Relaxed structures: AgSe2O5

In AgSe2O5, one Ag atom in 4 was replaced by Cu, Zn or Cd. All runs used one cell of 32 atoms, in which the atoms and the lattice relaxed.

AgSe2O5 (P-1), relaxed in rVV10:
{"group": "P-1", "cell": {"a": 5.65, "b": 6.806, "c": 7.487, "alpha": 107.82, "beta": 90.12, "gamma": 114.49}, "sites": [["Ag", "1a", 0, 0, 0], ["Ag", "1b", 0, 0, 0.5], ["O", "2i", 0.1103, 0.7252, 0.3562], ["O", "2i", 0.1115, 0.7327, 0.9951], ["O", "2i", 0.3792, 0.2676, 0.5047], ["O", "2i", 0.3846, 0.2744, 0.1433], ["O", "2i", 0.4223, 0.9999, 0.7497], ["Se", "2i", 0.286, 0.7114, 0.1714], ["Se", "2i", 0.4254, 0.7113, 0.6711]]}

AgSe2O5 (P-1), relaxed in r2SCAN+D3(BJ):
{"group": "P-1", "cell": {"a": 5.591, "b": 6.789, "c": 7.464, "alpha": 108.4, "beta": 90.01, "gamma": 114.3}, "sites": [["Ag", "1a", 0, 0, 0], ["Ag", "1b", 0, 0, 0.5], ["O", "2i", 0.1153, 0.7373, 0.4981], ["O", "2i", 0.1159, 0.7343, 0.8533], ["O", "2i", 0.3779, 0.2627, 0.002], ["O", "2i", 0.3814, 0.2657, 0.6467], ["O", "2i", 0.4259, 0, 0.2499], ["Se", "2i", 0.2872, 0.7178, 0.6708], ["Se", "2i", 0.4308, 0.7178, 0.1707]]}

AgSe2O5 (P-1), relaxed in HSE06+D3(BJ):
{"group": "P-1", "cell": {"a": 5.619, "b": 6.73, "c": 7.448, "alpha": 108.16, "beta": 90.38, "gamma": 114.48}, "sites": [["Ag", "1a", 0, 0, 0], ["Ag", "1b", 0, 0, 0.5], ["O", "2i", 0.114, 0.7371, 0.4989], ["O", "2i", 0.1157, 0.7325, 0.8524], ["O", "2i", 0.3776, 0.2641, 0], ["O", "2i", 0.3807, 0.266, 0.6456], ["O", "2i", 0.4342, 0.9996, 0.249], ["Se", "2i", 0.2846, 0.7174, 0.6716], ["Se", "2i", 0.4336, 0.717, 0.1711]]}

Cu substituting for Ag in AgSe2O5 (P-1), 1 in 4, spin-polarized, relaxed in rVV10:
{"group": "P-1", "cell": {"a": 6.743, "b": 8.395, "c": 9.439, "alpha": 108.76, "beta": 90.88, "gamma": 105.46}, "sites": [["Ag", "1h", 0.5, 0.5, 0.5], ["Ag", "2i", 0.2536, 0.254, 0.7469], ["Cu", "1a", 0, 0, 0], ["O", "2i", 0.0043, 0.7291, 0.3837], ["O", "2i", 0.0079, 0.7581, 0.9013], ["O", "2i", 0.0757, 0.0767, 0.3293], ["O", "2i", 0.171, 0.4429, 0.9339], ["O", "2i", 0.1755, 0.4424, 0.4299], ["O", "2i", 0.3004, 0.049, 0.0437], ["O", "2i", 0.3295, 0.0626, 0.5595], ["O", "2i", 0.4169, 0.4157, 0.1591], ["O", "2i", 0.4898, 0.7705, 0.1254], ["O", "2i", 0.4945, 0.7679, 0.6288], ["Se", "2i", 0.0229, 0.7332, 0.5652], ["Se", "2i", 0.1587, 0.4427, 0.1161], ["Se", "2i", 0.3317, 0.0431, 0.3726], ["Se", "2i", 0.4884, 0.7757, 0.9461]]}

Cu substituting for Ag in AgSe2O5 (P-1), 1 in 4, spin-polarized, relaxed in r2SCAN+D3(BJ):
{"group": "P-1", "cell": {"a": 6.736, "b": 8.321, "c": 9.363, "alpha": 109.05, "beta": 91.91, "gamma": 105.54}, "sites": [["Ag", "1h", 0.5, 0.5, 0.5], ["Ag", "2i", 0.2532, 0.2537, 0.7471], ["Cu", "1a", 0, 0, 0], ["O", "2i", 0.001, 0.7574, 0.9052], ["O", "2i", 0.0034, 0.2706, 0.612], ["O", "2i", 0.0768, 0.078, 0.3305], ["O", "2i", 0.172, 0.4401, 0.9344], ["O", "2i", 0.1767, 0.44, 0.4307], ["O", "2i", 0.2984, 0.0516, 0.0433], ["O", "2i", 0.328, 0.0647, 0.5589], ["O", "2i", 0.415, 0.4141, 0.1582], ["O", "2i", 0.4967, 0.2322, 0.3752], ["O", "2i", 0.4986, 0.7703, 0.121], ["Se", "2i", 0.0178, 0.7341, 0.5671], ["Se", "2i", 0.1626, 0.4413, 0.1139], ["Se", "2i", 0.3268, 0.0447, 0.3746], ["Se", "2i", 0.4945, 0.7752, 0.9442]]}

Cu substituting for Ag in AgSe2O5 (P-1), 1 in 4, spin-polarized, relaxed in HSE06+D3(BJ):
{"group": "P-1", "cell": {"a": 6.697, "b": 8.293, "c": 9.344, "alpha": 109.57, "beta": 92.51, "gamma": 104.92}, "sites": [["Ag", "1h", 0.5, 0.5, 0.5], ["Ag", "2i", 0.2527, 0.2534, 0.7477], ["Cu", "1a", 0, 0, 0], ["O", "2i", 0.0008, 0.755, 0.9053], ["O", "2i", 0.0029, 0.271, 0.6121], ["O", "2i", 0.0807, 0.082, 0.3332], ["O", "2i", 0.1677, 0.4374, 0.9345], ["O", "2i", 0.1762, 0.4416, 0.4361], ["O", "2i", 0.3014, 0.0511, 0.0396], ["O", "2i", 0.3327, 0.0672, 0.5597], ["O", "2i", 0.4121, 0.4112, 0.1567], ["O", "2i", 0.4972, 0.2317, 0.3776], ["O", "2i", 0.4991, 0.7704, 0.1201], ["Se", "2i", 0.0179, 0.733, 0.5664], ["Se", "2i", 0.162, 0.4422, 0.1147], ["Se", "2i", 0.3283, 0.0448, 0.3753], ["Se", "2i", 0.4933, 0.7754, 0.9439]]}

Zn substituting for Ag in AgSe2O5 (P-1), 1 in 4, relaxed in rVV10:
{"group": "P-1", "cell": {"a": 6.797, "b": 8.496, "c": 9.276, "alpha": 110.46, "beta": 92.98, "gamma": 103.98}, "sites": [["Ag", "1h", 0.5, 0.5, 0.5], ["Ag", "2i", 0.2568, 0.2586, 0.7434], ["O", "2i", 0.0036, 0.7354, 0.3949], ["O", "2i", 0.0082, 0.7493, 0.9154], ["O", "2i", 0.0708, 0.0715, 0.3047], ["O", "2i", 0.1705, 0.4378, 0.427], ["O", "2i", 0.171, 0.4483, 0.9305], ["O", "2i", 0.3083, 0.0466, 0.0233], ["O", "2i", 0.3258, 0.0641, 0.5526], ["O", "2i", 0.4168, 0.4128, 0.1609], ["O", "2i", 0.4852, 0.769, 0.1302], ["O", "2i", 0.4999, 0.2225, 0.3649], ["Se", "2i", 0.0249, 0.7352, 0.5786], ["Se", "2i", 0.1618, 0.4479, 0.1167], ["Se", "2i", 0.3286, 0.0383, 0.3608], ["Se", "2i", 0.4837, 0.7769, 0.9477], ["Zn", "1a", 0, 0, 0]]}

Zn substituting for Ag in AgSe2O5 (P-1), 1 in 4, relaxed in r2SCAN+D3(BJ):
{"group": "P-1", "cell": {"a": 6.781, "b": 8.441, "c": 9.192, "alpha": 110.72, "beta": 93.8, "gamma": 103.88}, "sites": [["Ag", "1h", 0.5, 0.5, 0.5], ["Ag", "2i", 0.2557, 0.2585, 0.7424], ["O", "2i", 0.0013, 0.751, 0.9229], ["O", "2i", 0.0019, 0.2633, 0.5998], ["O", "2i", 0.0723, 0.0737, 0.3044], ["O", "2i", 0.1707, 0.4343, 0.4259], ["O", "2i", 0.1744, 0.4476, 0.9311], ["O", "2i", 0.306, 0.05, 0.0236], ["O", "2i", 0.3219, 0.0656, 0.5503], ["O", "2i", 0.4135, 0.4104, 0.1592], ["O", "2i", 0.4911, 0.2231, 0.3679], ["O", "2i", 0.4937, 0.7684, 0.1268], ["Se", "2i", 0.0205, 0.7362, 0.5814], ["Se", "2i", 0.1646, 0.4449, 0.1131], ["Se", "2i", 0.3238, 0.0409, 0.3616], ["Se", "2i", 0.4906, 0.7764, 0.9473], ["Zn", "1a", 0, 0, 0]]}

Cd substituting for Ag in AgSe2O5 (P-1), 1 in 4, spin-polarized, relaxed in rVV10:
{"group": "P-1", "cell": {"a": 6.931, "b": 8.511, "c": 9.227, "alpha": 109.46, "beta": 92.35, "gamma": 103.61}, "sites": [["Ag", "1h", 0.5, 0.5, 0.5], ["Ag", "2i", 0.258, 0.2566, 0.7469], ["Cd", "1a", 0, 0, 0], ["O", "2i", 0.0027, 0.7403, 0.3887], ["O", "2i", 0.0062, 0.7252, 0.8912], ["O", "2i", 0.0825, 0.0813, 0.3129], ["O", "2i", 0.1733, 0.4462, 0.9322], ["O", "2i", 0.1773, 0.4447, 0.4422], ["O", "2i", 0.3212, 0.0582, 0.557], ["O", "2i", 0.3256, 0.051, 0.0362], ["O", "2i", 0.4146, 0.4121, 0.1658], ["O", "2i", 0.4847, 0.7633, 0.1257], ["O", "2i", 0.4981, 0.7723, 0.6237], ["Se", "2i", 0.0155, 0.7292, 0.5696], ["Se", "2i", 0.1688, 0.4583, 0.1228], ["Se", "2i", 0.3325, 0.0435, 0.3677], ["Se", "2i", 0.4796, 0.7718, 0.9425]]}

Cd substituting for Ag in AgSe2O5 (P-1), 1 in 4, spin-polarized, relaxed in r2SCAN+D3(BJ):
{"group": "P-1", "cell": {"a": 6.915, "b": 8.439, "c": 9.163, "alpha": 109.63, "beta": 93.56, "gamma": 103.31}, "sites": [["Ag", "1h", 0.5, 0.5, 0.5], ["Ag", "2i", 0.2571, 0.2564, 0.7467], ["Cd", "1a", 0, 0, 0], ["O", "2i", 0.0023, 0.2583, 0.606], ["O", "2i", 0.0042, 0.2747, 0.1044], ["O", "2i", 0.086, 0.0844, 0.3146], ["O", "2i", 0.1758, 0.4443, 0.9328], ["O", "2i", 0.1791, 0.4424, 0.4441], ["O", "2i", 0.3213, 0.061, 0.5565], ["O", "2i", 0.325, 0.0558, 0.0372], ["O", "2i", 0.4138, 0.4116, 0.1652], ["O", "2i", 0.4917, 0.7614, 0.1203], ["O", "2i", 0.495, 0.2295, 0.3816], ["Se", "2i", 0.0101, 0.7297, 0.5717], ["Se", "2i", 0.1738, 0.4571, 0.12], ["Se", "2i", 0.3298, 0.0466, 0.3705], ["Se", "2i", 0.4842, 0.7703, 0.9403]]}

Cd substituting for Ag in AgSe2O5 (P-1), 1 in 4, spin-polarized, relaxed in HSE06+D3(BJ):
{"group": "P-1", "cell": {"a": 6.861, "b": 8.365, "c": 9.222, "alpha": 109.87, "beta": 93.91, "gamma": 102.93}, "sites": [["Ag", "1h", 0.5, 0.5, 0.5], ["Ag", "2i", 0.2555, 0.2547, 0.7482], ["Cd", "1a", 0, 0, 0], ["O", "2i", 0.0018, 0.2598, 0.6071], ["O", "2i", 0.0059, 0.2766, 0.1113], ["O", "2i", 0.0918, 0.0889, 0.323], ["O", "2i", 0.1683, 0.4378, 0.9341], ["O", "2i", 0.1808, 0.446, 0.4516], ["O", "2i", 0.326, 0.0556, 0.0385], ["O", "2i", 0.33, 0.0652, 0.5588], ["O", "2i", 0.4122, 0.4104, 0.1632], ["O", "2i", 0.4934, 0.762, 0.1171], ["O", "2i", 0.4978, 0.2308, 0.3839], ["Se", "2i", 0.0089, 0.7282, 0.5685], ["Se", "2i", 0.1731, 0.4578, 0.1213], ["Se", "2i", 0.3331, 0.0475, 0.3737], ["Se", "2i", 0.4838, 0.7703, 0.9392]]}
